Relaxed structures from a DFT study of an adlayer of atomic Co on Si-terminated CoSi2(111)

They can include metastable forms and reference structures, such as a clean host or a free molecule. Learned potentials proposed many of the starting structures, and made any amorphous part.

A slab (Co37Si72, net moment 0.9 μB), relaxed in rev-vdW-DF2 with the first 54 atoms held:
109
Lattice="11.3475 0 0 -5.6737 9.8272 0 0 0 27.5" pbc="T T F"
Si 0 2.184 6
Si 3.783 2.184 6
Si 7.565 2.184 6
Si -1.891 5.46 6
Si 1.891 5.46 6
Si 5.674 5.46 6
Si -3.782 8.735 6
Si 0 8.735 6
Si 3.783 8.735 6
Co 1.891 1.092 6.772
Co 5.674 1.092 6.772
Co 9.456 1.092 6.772
Co 0 4.368 6.772
Co 3.783 4.368 6.772
Co 7.565 4.368 6.772
Co -1.891 7.643 6.772
Co 1.891 7.643 6.772
Co 5.674 7.643 6.772
Si 0 0 7.544
Si 3.783 0 7.544
Si 7.565 0 7.544
Si -1.891 3.276 7.544
Si 1.891 3.276 7.544
Si 5.674 3.276 7.544
Si -3.783 6.552 7.544
Si 0 6.552 7.544
Si 3.783 6.552 7.544
Si 1.891 1.092 9.088
Si 5.674 1.092 9.088
Si 9.456 1.092 9.088
Si 0 4.368 9.088
Si 3.783 4.368 9.088
Si 7.565 4.368 9.088
Si -1.891 7.643 9.088
Si 1.891 7.643 9.088
Si 5.674 7.643 9.088
Co 0 0 9.861
Co 3.783 0 9.861
Co 7.565 0 9.861
Co -1.891 3.276 9.861
Co 1.891 3.276 9.861
Co 5.674 3.276 9.861
Co -3.783 6.552 9.861
Co 0 6.552 9.861
Co 3.783 6.552 9.861
Si 0 2.184 10.633
Si 3.783 2.184 10.633
Si 7.565 2.184 10.633
Si -1.891 5.46 10.633
Si 1.891 5.46 10.633
Si 5.674 5.46 10.633
Si -3.782 8.735 10.633
Si 0 8.735 10.633
Si 3.783 8.735 10.633
Si -1.863 3.259 12.194
Si 1.924 3.258 12.193
Si 5.704 3.256 12.183
Si -3.75 6.535 12.183
Si 0.03 6.535 12.196
Si 3.811 6.535 12.183
Si -5.642 9.808 12.193
Si -1.861 9.809 12.197
Si 1.921 9.809 12.196
Co 0.025 2.169 12.928
Co 3.818 2.171 12.943
Co 7.584 2.17 12.942
Co -1.87 5.449 12.942
Co 1.925 5.45 12.944
Co 5.701 5.444 12.928
Co -3.754 8.711 12.943
Co 0.028 8.719 12.949
Co 3.808 8.71 12.944
Si 1.917 1.077 13.707
Si 5.696 1.077 13.728
Si 9.475 1.076 13.708
Si 3.787 4.343 13.73
Si 7.607 4.343 13.73
Si 0.023 4.36 13.708
Si -1.867 7.631 13.728
Si 1.913 7.631 13.731
Si 5.697 7.651 13.73
Si 5.698 5.446 15.122
Si 0.028 2.168 15.243
Si 3.812 2.185 15.264
Si 7.591 2.187 15.262
Si -1.881 5.436 15.262
Si 1.935 5.436 15.264
Si -3.768 8.71 15.264
Si 0.029 8.719 15.27
Si 3.825 8.709 15.264
Co 1.927 1.071 16.002
Co 5.703 1.089 16.041
Co 9.474 1.071 16.003
Co 0.027 4.363 16.003
Co -1.874 7.62 16.041
Co 1.931 7.62 16.045
Co 3.817 4.354 16.055
Co 7.582 4.358 16.057
Co 5.703 7.62 16.055
Si 0.024 0.003 16.67
Si -1.857 3.256 16.667
Si 1.901 3.254 16.67
Si 0.024 6.542 16.688
Si -1.867 9.813 16.683
Si 1.912 9.811 16.688
Si 5.694 3.199 16.864
Si -3.706 6.573 16.864
Si 3.755 6.568 16.861
Co 5.697 5.446 17.3

A slab (Co37Si72, net moment 2.1 μB), relaxed in rev-vdW-DF2 with the first 54 atoms held:
109
Lattice="11.3475 0 0 -5.6737 9.8272 0 0 0 27.5" pbc="T T F"
Si 0 2.184 6
Si 3.783 2.184 6
Si 7.565 2.184 6
Si -1.891 5.46 6
Si 1.891 5.46 6
Si 5.674 5.46 6
Si -3.782 8.735 6
Si 0 8.735 6
Si 3.783 8.735 6
Co 1.891 1.092 6.772
Co 5.674 1.092 6.772
Co 9.456 1.092 6.772
Co 0 4.368 6.772
Co 3.783 4.368 6.772
Co 7.565 4.368 6.772
Co -1.891 7.643 6.772
Co 1.891 7.643 6.772
Co 5.674 7.643 6.772
Si 0 0 7.544
Si 3.783 0 7.544
Si 7.565 0 7.544
Si -1.891 3.276 7.544
Si 1.891 3.276 7.544
Si 5.674 3.276 7.544
Si -3.783 6.552 7.544
Si 0 6.552 7.544
Si 3.783 6.552 7.544
Si 1.891 1.092 9.088
Si 5.674 1.092 9.088
Si 9.456 1.092 9.088
Si 0 4.368 9.088
Si 3.783 4.368 9.088
Si 7.565 4.368 9.088
Si -1.891 7.643 9.088
Si 1.891 7.643 9.088
Si 5.674 7.643 9.088
Co 0 0 9.861
Co 3.783 0 9.861
Co 7.565 0 9.861
Co -1.891 3.276 9.861
Co 1.891 3.276 9.861
Co 5.674 3.276 9.861
Co -3.783 6.552 9.861
Co 0 6.552 9.861
Co 3.783 6.552 9.861
Si 0 2.184 10.633
Si 3.783 2.184 10.633
Si 7.565 2.184 10.633
Si -1.891 5.46 10.633
Si 1.891 5.46 10.633
Si 5.674 5.46 10.633
Si -3.782 8.735 10.633
Si 0 8.735 10.633
Si 3.783 8.735 10.633
Si 1.924 3.245 12.194
Si -1.862 3.259 12.194
Si 5.707 3.259 12.195
Si -3.751 6.531 12.195
Si 0.029 6.531 12.184
Si 3.817 6.531 12.186
Si -5.631 9.814 12.194
Si -1.869 9.814 12.193
Si 1.923 9.812 12.184
Co 0.026 2.169 12.946
Co 3.815 2.169 12.949
Co 7.593 2.163 12.948
Co -1.86 5.446 12.948
Co 1.921 5.425 12.924
Co 5.7 5.445 12.947
Co -3.753 8.715 12.949
Co 0.015 8.727 12.926
Co 3.827 8.727 12.924
Si 1.917 7.628 13.631
Si 1.915 1.078 13.721
Si 5.699 1.077 13.727
Si 9.479 1.077 13.724
Si 0.024 4.355 13.724
Si 3.807 4.356 13.725
Si 7.589 4.354 13.716
Si -1.866 7.629 13.727
Si 5.697 7.628 13.725
Si 1.917 5.438 15.23
Si 0.016 8.726 15.232
Si 3.814 8.724 15.23
Si 0.014 2.176 15.267
Si 3.82 2.176 15.27
Si 7.59 2.168 15.268
Si -1.865 5.446 15.268
Si 5.698 5.446 15.267
Si -3.756 8.707 15.27
Co 1.913 7.631 15.902
Co 1.916 1.078 16.019
Co 5.71 1.06 16.042
Co 9.469 1.061 16.039
Co 0.034 4.372 16.039
Co 3.797 4.373 16.039
Co 7.589 4.354 16.015
Co -1.845 7.628 16.042
Co 5.677 7.628 16.039
Si -1.864 3.26 16.698
Si 1.91 3.255 16.691
Si 5.686 3.26 16.699
Si -3.763 6.548 16.699
Si -5.646 9.822 16.691
Si -1.881 9.822 16.697
Si 0.027 6.542 16.796
Si 3.794 6.545 16.793
Si 1.913 9.809 16.796
Co 1.913 7.631 18.031

A slab (Co39Si72, net moment 2.4 μB), relaxed in rev-vdW-DF2 with the first 54 atoms held:
111
Lattice="11.3475 0 0 -5.6737 9.8272 0 0 0 27.5" pbc="T T F"
Si 0 2.184 6
Si 3.783 2.184 6
Si 7.565 2.184 6
Si -1.891 5.46 6
Si 1.891 5.46 6
Si 5.674 5.46 6
Si -3.782 8.735 6
Si 0 8.735 6
Si 3.783 8.735 6
Co 1.891 1.092 6.772
Co 5.674 1.092 6.772
Co 9.456 1.092 6.772
Co 0 4.368 6.772
Co 3.783 4.368 6.772
Co 7.565 4.368 6.772
Co -1.891 7.643 6.772
Co 1.891 7.643 6.772
Co 5.674 7.643 6.772
Si 0 0 7.544
Si 3.783 0 7.544
Si 7.565 0 7.544
Si -1.891 3.276 7.544
Si 1.891 3.276 7.544
Si 5.674 3.276 7.544
Si -3.783 6.552 7.544
Si 0 6.552 7.544
Si 3.783 6.552 7.544
Si 1.891 1.092 9.088
Si 5.674 1.092 9.088
Si 9.456 1.092 9.088
Si 0 4.368 9.088
Si 3.783 4.368 9.088
Si 7.565 4.368 9.088
Si -1.891 7.643 9.088
Si 1.891 7.643 9.088
Si 5.674 7.643 9.088
Co 0 0 9.861
Co 3.783 0 9.861
Co 7.565 0 9.861
Co -1.891 3.276 9.861
Co 1.891 3.276 9.861
Co 5.674 3.276 9.861
Co -3.783 6.552 9.861
Co 0 6.552 9.861
Co 3.783 6.552 9.861
Si 0 2.184 10.633
Si 3.783 2.184 10.633
Si 7.565 2.184 10.633
Si -1.891 5.46 10.633
Si 1.891 5.46 10.633
Si 5.674 5.46 10.633
Si -3.782 8.735 10.633
Si 0 8.735 10.633
Si 3.783 8.735 10.633
Si -1.868 3.262 12.204
Si 1.913 3.257 12.185
Si 5.7 3.258 12.186
Si -3.755 6.537 12.186
Si 0.02 6.538 12.186
Si 3.806 6.537 12.191
Si -5.647 9.817 12.185
Si -1.867 9.813 12.171
Si 1.913 9.816 12.186
Co 3.803 2.16 12.939
Co 1.9 5.44 12.934
Co 5.705 5.441 12.935
Co -3.752 8.729 12.939
Co 0.012 8.728 12.938
Co 3.804 8.738 12.934
Co 0.028 2.168 12.962
Co 7.58 2.167 12.959
Co -1.87 5.455 12.959
Si 1.898 1.088 13.75
Si 5.704 1.087 13.748
Si 9.474 1.09 13.739
Si 0.011 4.353 13.739
Si 3.799 4.37 13.715
Si 7.59 4.353 13.736
Si -1.872 7.619 13.748
Si 1.921 7.626 13.713
Si 5.679 7.627 13.715
Si 3.805 2.16 15.156
Si 1.918 5.447 15.246
Si 5.693 5.448 15.25
Si -3.751 8.728 15.156
Si 0.01 8.729 15.158
Si 3.807 8.718 15.246
Si 0.059 2.15 15.283
Si 7.555 2.15 15.283
Si -1.867 5.485 15.283
Co 3.806 4.361 16.023
Co 7.593 4.351 16.049
Co 1.923 7.625 16.019
Co 5.691 7.626 16.023
Co 1.94 1.063 16.095
Co 5.674 1.069 16.093
Co 9.481 1.083 16.052
Co 0.02 4.35 16.052
Co -1.872 7.655 16.093
Si 3.804 6.539 16.633
Si -1.871 3.264 16.683
Si 1.873 3.314 16.805
Si 5.735 3.316 16.806
Si 0.044 6.482 16.801
Si 7.561 6.479 16.806
Si 1.974 9.824 16.801
Si 5.632 9.824 16.805
Si -1.866 9.813 17.186
Co 3.802 2.247 17.362
Co -3.828 8.686 17.362
Co 0.086 8.685 17.36

A slab (Co39Si72, net moment 2.2 μB), relaxed in rev-vdW-DF2 with the first 54 atoms held:
111
Lattice="11.3475 0 0 -5.6737 9.8272 0 0 0 27.5" pbc="T T F"
Si 0 2.184 6
Si 3.783 2.184 6
Si 7.565 2.184 6
Si -1.891 5.46 6
Si 1.891 5.46 6
Si 5.674 5.46 6
Si -3.782 8.735 6
Si 0 8.735 6
Si 3.783 8.735 6
Co 1.891 1.092 6.772
Co 5.674 1.092 6.772
Co 9.456 1.092 6.772
Co 0 4.368 6.772
Co 3.783 4.368 6.772
Co 7.565 4.368 6.772
Co -1.891 7.643 6.772
Co 1.891 7.643 6.772
Co 5.674 7.643 6.772
Si 0 0 7.544
Si 3.783 0 7.544
Si 7.565 0 7.544
Si -1.891 3.276 7.544
Si 1.891 3.276 7.544
Si 5.674 3.276 7.544
Si -3.783 6.552 7.544
Si 0 6.552 7.544
Si 3.783 6.552 7.544
Si 1.891 1.092 9.088
Si 5.674 1.092 9.088
Si 9.456 1.092 9.088
Si 0 4.368 9.088
Si 3.783 4.368 9.088
Si 7.565 4.368 9.088
Si -1.891 7.643 9.088
Si 1.891 7.643 9.088
Si 5.674 7.643 9.088
Co 0 0 9.861
Co 3.783 0 9.861
Co 7.565 0 9.861
Co -1.891 3.276 9.861
Co 1.891 3.276 9.861
Co 5.674 3.276 9.861
Co -3.783 6.552 9.861
Co 0 6.552 9.861
Co 3.783 6.552 9.861
Si 0 2.184 10.633
Si 3.783 2.184 10.633
Si 7.565 2.184 10.633
Si -1.891 5.46 10.633
Si 1.891 5.46 10.633
Si 5.674 5.46 10.633
Si -3.782 8.735 10.633
Si 0 8.735 10.633
Si 3.783 8.735 10.633
Si -1.864 3.262 12.177
Si 1.914 3.261 12.194
Si 5.7 3.265 12.184
Si -3.758 6.534 12.175
Si 0.026 6.539 12.185
Si 3.807 6.539 12.198
Si -5.654 9.815 12.184
Si -1.862 9.812 12.182
Si 1.92 9.811 12.188
Co 3.811 2.17 12.941
Co 7.595 2.174 12.937
Co -1.871 5.442 12.938
Co 1.905 5.45 12.943
Co -3.766 8.717 12.926
Co 0.029 8.723 12.948
Co 0.009 2.169 12.95
Co 5.702 5.45 12.955
Co 3.807 8.729 12.961
Si 1.906 1.101 13.724
Si 5.683 1.072 13.735
Si 0.029 4.345 13.741
Si 3.8 4.361 13.722
Si 7.571 4.369 13.742
Si -1.852 7.64 13.726
Si 1.913 7.635 13.737
Si 9.488 1.072 13.757
Si 5.675 7.623 13.75
Si 7.576 2.205 15.147
Si -3.731 8.721 15.135
Si -1.885 5.472 15.155
Si 0.019 2.167 15.267
Si 3.812 2.155 15.256
Si 1.899 5.442 15.259
Si 5.726 5.449 15.274
Si 0.001 8.72 15.268
Si 3.824 8.736 15.283
Co 1.909 1.088 16.035
Co 3.822 4.356 16.025
Co 5.694 1.063 16.056
Co 9.49 1.087 16.096
Co 0.011 4.337 16.068
Co 7.596 4.374 16.084
Co -1.867 7.635 16.059
Co 1.914 7.646 16.053
Co 5.707 7.622 16.076
Si 1.931 3.274 16.658
Si 3.792 6.533 16.671
Si 3.829 0.026 16.79
Si 11.336 0.014 16.816
Si 5.647 3.272 16.803
Si 0.077 6.557 16.804
Si 1.908 9.759 16.846
Si -1.792 3.218 17.002
Si 7.528 6.514 16.97
Co 7.57 2.151 17.331
Co -3.769 8.754 17.337
Co -1.841 5.456 17.356

A slab (Co39Si72, net moment 2.5 μB), relaxed in rev-vdW-DF2 with the first 54 atoms held:
111
Lattice="11.3475 0 0 -5.6737 9.8272 0 0 0 27.5" pbc="T T F"
Si 0 2.184 6
Si 3.783 2.184 6
Si 7.565 2.184 6
Si -1.891 5.46 6
Si 1.891 5.46 6
Si 5.674 5.46 6
Si -3.782 8.735 6
Si 0 8.735 6
Si 3.783 8.735 6
Co 1.891 1.092 6.772
Co 5.674 1.092 6.772
Co 9.456 1.092 6.772
Co 0 4.368 6.772
Co 3.783 4.368 6.772
Co 7.565 4.368 6.772
Co -1.891 7.643 6.772
Co 1.891 7.643 6.772
Co 5.674 7.643 6.772
Si 0 0 7.544
Si 3.783 0 7.544
Si 7.565 0 7.544
Si -1.891 3.276 7.544
Si 1.891 3.276 7.544
Si 5.674 3.276 7.544
Si -3.783 6.552 7.544
Si 0 6.552 7.544
Si 3.783 6.552 7.544
Si 1.891 1.092 9.088
Si 5.674 1.092 9.088
Si 9.456 1.092 9.088
Si 0 4.368 9.088
Si 3.783 4.368 9.088
Si 7.565 4.368 9.088
Si -1.891 7.643 9.088
Si 1.891 7.643 9.088
Si 5.674 7.643 9.088
Co 0 0 9.861
Co 3.783 0 9.861
Co 7.565 0 9.861
Co -1.891 3.276 9.861
Co 1.891 3.276 9.861
Co 5.674 3.276 9.861
Co -3.783 6.552 9.861
Co 0 6.552 9.861
Co 3.783 6.552 9.861
Si 0 2.184 10.633
Si 3.783 2.184 10.633
Si 7.565 2.184 10.633
Si -1.891 5.46 10.633
Si 1.891 5.46 10.633
Si 5.674 5.46 10.633
Si -3.782 8.735 10.633
Si 0 8.735 10.633
Si 3.783 8.735 10.633
Si -1.868 3.262 12.185
Si 1.923 3.262 12.185
Si 5.701 3.255 12.185
Si -3.751 6.538 12.185
Si 0.028 6.531 12.185
Si 3.806 6.538 12.185
Si -5.646 9.807 12.185
Si -1.868 9.814 12.185
Si 1.923 9.814 12.185
Co 0.024 2.17 12.924
Co 5.698 5.446 12.924
Co 0.024 8.722 12.925
Co 3.807 2.17 12.953
Co 7.589 2.169 12.954
Co -1.866 5.446 12.953
Co 1.916 5.445 12.953
Co -3.758 8.721 12.954
Co 3.807 8.721 12.954
Si 1.929 1.07 13.743
Si 5.695 1.098 13.742
Si 9.461 1.07 13.742
Si 3.787 4.346 13.742
Si 7.603 4.346 13.743
Si 0.021 4.374 13.742
Si -1.886 7.622 13.742
Si 1.929 7.621 13.743
Si 5.695 7.65 13.742
Si 0.025 2.17 15.132
Si 5.699 5.445 15.132
Si 0.025 8.72 15.133
Si 3.808 2.168 15.272
Si 7.591 2.169 15.272
Si -1.865 5.444 15.272
Si 1.918 5.445 15.272
Si -3.756 8.721 15.272
Si 3.808 8.72 15.272
Co 1.942 1.062 16.072
Co 5.702 1.105 16.069
Co 9.459 1.061 16.068
Co 3.785 4.337 16.068
Co 7.616 4.338 16.072
Co 0.028 4.38 16.068
Co -1.888 7.613 16.068
Co 1.942 7.614 16.073
Co 5.702 7.656 16.068
Si 3.779 0.002 16.833
Si 7.619 0.003 16.834
Si 5.698 3.228 16.834
Si 1.945 3.278 16.833
Si 9.453 3.278 16.833
Si 0.024 6.504 16.834
Si -3.729 6.554 16.834
Si 3.779 6.553 16.833
Si 5.698 9.779 16.834
Co 0.024 2.169 17.316
Co 5.698 5.445 17.316
Co 0.024 8.722 17.316

A slab (Co42Si72), relaxed in rev-vdW-DF2 with the first 54 atoms held:
114
Lattice="11.3475 0 0 -5.6737 9.8272 0 0 0 27.5" pbc="T T F"
Si 0 2.184 6
Si 3.783 2.184 6
Si 7.565 2.184 6
Si -1.891 5.46 6
Si 1.891 5.46 6
Si 5.674 5.46 6
Si -3.782 8.735 6
Si 0 8.735 6
Si 3.783 8.735 6
Co 1.891 1.092 6.772
Co 5.674 1.092 6.772
Co 9.456 1.092 6.772
Co 0 4.368 6.772
Co 3.783 4.368 6.772
Co 7.565 4.368 6.772
Co -1.891 7.643 6.772
Co 1.891 7.643 6.772
Co 5.674 7.643 6.772
Si 0 0 7.544
Si 3.783 0 7.544
Si 7.565 0 7.544
Si -1.891 3.276 7.544
Si 1.891 3.276 7.544
Si 5.674 3.276 7.544
Si -3.783 6.552 7.544
Si 0 6.552 7.544
Si 3.783 6.552 7.544
Si 1.891 1.092 9.088
Si 5.674 1.092 9.088
Si 9.456 1.092 9.088
Si 0 4.368 9.088
Si 3.783 4.368 9.088
Si 7.565 4.368 9.088
Si -1.891 7.643 9.088
Si 1.891 7.643 9.088
Si 5.674 7.643 9.088
Co 0 0 9.861
Co 3.783 0 9.861
Co 7.565 0 9.861
Co -1.891 3.276 9.861
Co 1.891 3.276 9.861
Co 5.674 3.276 9.861
Co -3.783 6.552 9.861
Co 0 6.552 9.861
Co 3.783 6.552 9.861
Si 0 2.184 10.633
Si 3.783 2.184 10.633
Si 7.565 2.184 10.633
Si -1.891 5.46 10.633
Si 1.891 5.46 10.633
Si 5.674 5.46 10.633
Si -3.782 8.735 10.633
Si 0 8.735 10.633
Si 3.783 8.735 10.633
Si -1.871 3.264 12.188
Si 1.911 3.255 12.173
Si 5.693 3.264 12.189
Si -3.762 6.54 12.189
Si 0.018 6.538 12.177
Si 3.806 6.538 12.178
Si -5.646 9.82 12.173
Si -1.879 9.82 12.173
Si 1.912 9.818 12.177
Co 1.91 5.433 12.934
Co 0.005 8.732 12.933
Co 3.814 8.732 12.934
Co 0.024 2.17 12.959
Co 3.794 2.17 12.959
Co 7.582 2.171 12.956
Co -1.871 5.451 12.956
Co 5.689 5.45 12.956
Co -3.765 8.732 12.959
Si 7.581 4.358 13.734
Si 1.906 7.635 13.707
Si 1.907 1.083 13.773
Si 5.7 1.09 13.757
Si 9.462 1.091 13.757
Si 0.003 4.363 13.757
Si 3.811 4.362 13.757
Si -1.877 7.622 13.757
Si 5.692 7.621 13.757
Si 0.042 2.159 15.193
Si 3.775 2.16 15.193
Si 1.91 5.48 15.165
Si 0.043 8.71 15.165
Si 3.774 8.709 15.165
Si -3.766 8.754 15.193
Si 7.583 2.144 15.268
Si -1.848 5.464 15.268
Si 5.666 5.464 15.268
Co 7.584 4.356 16.04
Co 1.911 7.632 16.017
Co 1.909 1.081 16.133
Co 5.696 1.064 16.088
Co 9.471 1.062 16.088
Co 0.033 4.37 16.088
Co 3.787 4.369 16.089
Co -1.856 7.638 16.088
Co 5.675 7.639 16.089
Si 5.75 3.298 16.782
Si 9.416 3.299 16.785
Si 3.843 6.516 16.846
Si 7.584 6.474 16.782
Si 7.583 0.04 16.852
Si -0.025 6.515 16.852
Si 1.91 3.265 17.119
Si -5.655 9.816 17.119
Si -1.868 9.814 17.119
Co -0.06 2.218 17.4
Co 3.88 2.216 17.4
Co 1.911 5.489 17.406
Co -3.762 8.635 17.4
Co 0.057 8.702 17.403
Co 3.767 8.704 17.406

A slab (Co42Si72), relaxed in rev-vdW-DF2 with the first 54 atoms held:
114
Lattice="11.3475 0 0 -5.6737 9.8272 0 0 0 27.5" pbc="T T F"
Si 0 2.184 6
Si 3.783 2.184 6
Si 7.565 2.184 6
Si -1.891 5.46 6
Si 1.891 5.46 6
Si 5.674 5.46 6
Si -3.782 8.735 6
Si 0 8.735 6
Si 3.783 8.735 6
Co 1.891 1.092 6.772
Co 5.674 1.092 6.772
Co 9.456 1.092 6.772
Co 0 4.368 6.772
Co 3.783 4.368 6.772
Co 7.565 4.368 6.772
Co -1.891 7.643 6.772
Co 1.891 7.643 6.772
Co 5.674 7.643 6.772
Si 0 0 7.544
Si 3.783 0 7.544
Si 7.565 0 7.544
Si -1.891 3.276 7.544
Si 1.891 3.276 7.544
Si 5.674 3.276 7.544
Si -3.783 6.552 7.544
Si 0 6.552 7.544
Si 3.783 6.552 7.544
Si 1.891 1.092 9.088
Si 5.674 1.092 9.088
Si 9.456 1.092 9.088
Si 0 4.368 9.088
Si 3.783 4.368 9.088
Si 7.565 4.368 9.088
Si -1.891 7.643 9.088
Si 1.891 7.643 9.088
Si 5.674 7.643 9.088
Co 0 0 9.861
Co 3.783 0 9.861
Co 7.565 0 9.861
Co -1.891 3.276 9.861
Co 1.891 3.276 9.861
Co 5.674 3.276 9.861
Co -3.783 6.552 9.861
Co 0 6.552 9.861
Co 3.783 6.552 9.861
Si 0 2.184 10.633
Si 3.783 2.184 10.633
Si 7.565 2.184 10.633
Si -1.891 5.46 10.633
Si 1.891 5.46 10.633
Si 5.674 5.46 10.633
Si -3.782 8.735 10.633
Si 0 8.735 10.633
Si 3.783 8.735 10.633
Si -1.87 3.261 12.179
Si 1.915 3.264 12.179
Si 5.699 3.261 12.178
Si -3.759 6.54 12.179
Si 0.026 6.537 12.178
Si 3.804 6.537 12.179
Si -5.648 9.812 12.178
Si -1.87 9.812 12.179
Si 1.915 9.816 12.179
Co 0.021 2.17 12.945
Co 3.805 2.172 12.944
Co -1.869 5.448 12.945
Co 5.695 5.446 12.944
Co 0.021 8.721 12.945
Co 3.805 8.724 12.945
Co 7.586 2.172 12.956
Co 1.912 5.447 12.956
Co -3.762 8.723 12.956
Si 1.911 1.064 13.758
Si 5.707 1.089 13.758
Si 9.46 1.09 13.759
Si 7.585 4.34 13.758
Si 0.034 4.364 13.758
Si 3.786 4.365 13.759
Si -1.887 7.641 13.759
Si 1.911 7.616 13.758
Si 5.707 7.64 13.758
Si 0.024 2.175 15.174
Si 3.802 2.167 15.174
Si -1.872 5.443 15.174
Si 5.697 5.451 15.174
Si 0.024 8.727 15.174
Si 3.802 8.719 15.174
Si 7.59 2.17 15.268
Si 1.916 5.445 15.268
Si -3.757 8.721 15.268
Co 1.915 1.049 16.088
Co 5.723 1.093 16.088
Co 9.459 1.09 16.09
Co 7.588 4.325 16.088
Co 0.049 4.369 16.088
Co 3.786 4.366 16.09
Co -1.888 7.641 16.09
Co 1.915 7.6 16.088
Co 5.723 7.645 16.088
Si 7.589 0.035 16.918
Si 5.749 3.232 16.936
Si 9.438 3.238 16.917
Si 1.915 3.31 16.918
Si 0.076 6.508 16.937
Si 3.764 6.514 16.917
Si -3.759 6.586 16.918
Si -5.598 9.783 16.936
Si -1.909 9.79 16.917
Co 0.023 2.167 17.385
Co 3.809 2.172 17.385
Co -1.864 5.448 17.385
Co 5.697 5.442 17.385
Co 0.023 8.718 17.385
Co 3.809 8.724 17.385

A slab (Co42Si72), relaxed in rev-vdW-DF2 with the first 54 atoms held:
114
Lattice="11.3475 0 0 -5.6737 9.8272 0 0 0 27.5" pbc="T T F"
Si 0 2.184 6
Si 3.783 2.184 6
Si 7.565 2.184 6
Si -1.891 5.46 6
Si 1.891 5.46 6
Si 5.674 5.46 6
Si -3.782 8.735 6
Si 0 8.735 6
Si 3.783 8.735 6
Co 1.891 1.092 6.772
Co 5.674 1.092 6.772
Co 9.456 1.092 6.772
Co 0 4.368 6.772
Co 3.783 4.368 6.772
Co 7.565 4.368 6.772
Co -1.891 7.643 6.772
Co 1.891 7.643 6.772
Co 5.674 7.643 6.772
Si 0 0 7.544
Si 3.783 0 7.544
Si 7.565 0 7.544
Si -1.891 3.276 7.544
Si 1.891 3.276 7.544
Si 5.674 3.276 7.544
Si -3.783 6.552 7.544
Si 0 6.552 7.544
Si 3.783 6.552 7.544
Si 1.891 1.092 9.088
Si 5.674 1.092 9.088
Si 9.456 1.092 9.088
Si 0 4.368 9.088
Si 3.783 4.368 9.088
Si 7.565 4.368 9.088
Si -1.891 7.643 9.088
Si 1.891 7.643 9.088
Si 5.674 7.643 9.088
Co 0 0 9.861
Co 3.783 0 9.861
Co 7.565 0 9.861
Co -1.891 3.276 9.861
Co 1.891 3.276 9.861
Co 5.674 3.276 9.861
Co -3.783 6.552 9.861
Co 0 6.552 9.861
Co 3.783 6.552 9.861
Si 0 2.184 10.633
Si 3.783 2.184 10.633
Si 7.565 2.184 10.633
Si -1.891 5.46 10.633
Si 1.891 5.46 10.633
Si 5.674 5.46 10.633
Si -3.782 8.735 10.633
Si 0 8.735 10.633
Si 3.783 8.735 10.633
Si -1.874 3.268 12.185
Si 1.914 3.264 12.178
Si 5.689 3.263 12.173
Si -3.764 6.537 12.18
Si 0.015 6.545 12.189
Si 3.801 6.537 12.172
Si -5.655 9.816 12.177
Si -1.868 9.816 12.181
Si 1.901 9.815 12.179
Co 0.021 2.176 12.942
Co 7.57 2.174 12.944
Co 1.91 5.45 12.947
Co 5.69 5.442 12.947
Co -3.759 8.724 12.942
Co 3.79 8.722 12.937
Co 3.803 2.171 12.956
Co -1.88 5.454 12.957
Co 0.013 8.732 12.969
Si 1.895 1.092 13.75
Si 9.482 1.089 13.738
Si 0.001 4.355 13.749
Si 5.683 7.628 13.732
Si 5.686 1.069 13.773
Si 3.802 4.358 13.753
Si 7.588 4.367 13.758
Si -1.863 7.629 13.762
Si 1.889 7.644 13.761
Si 0.023 2.16 15.249
Si 3.798 2.21 15.187
Si 7.59 2.174 15.173
Si 1.956 5.447 15.175
Si 5.668 5.466 15.189
Si -3.824 8.724 15.166
Si 3.822 8.716 15.172
Si -1.888 5.445 15.27
Si 0.032 8.736 15.284
Co 1.89 1.091 16.08
Co 5.691 1.078 16.115
Co 9.503 1.079 16.056
Co 0.002 4.335 16.061
Co 3.819 4.363 16.098
Co 7.579 4.364 16.091
Co -1.853 7.634 16.089
Co 5.673 7.628 16.061
Co 1.91 7.65 16.092
Si -1.839 3.282 16.768
Si -0.027 6.545 16.791
Si 0.023 0.035 16.876
Si 1.839 3.245 16.916
Si -3.691 6.526 16.89
Si 1.858 9.794 16.907
Si -1.79 9.758 16.962
Si 5.693 3.25 17.108
Si 3.789 6.542 17.055
Co 3.753 2.13 17.394
Co 7.644 2.168 17.387
Co 1.839 5.453 17.381
Co 5.742 5.469 17.42
Co -3.74 8.736 17.372
Co 3.791 8.768 17.406
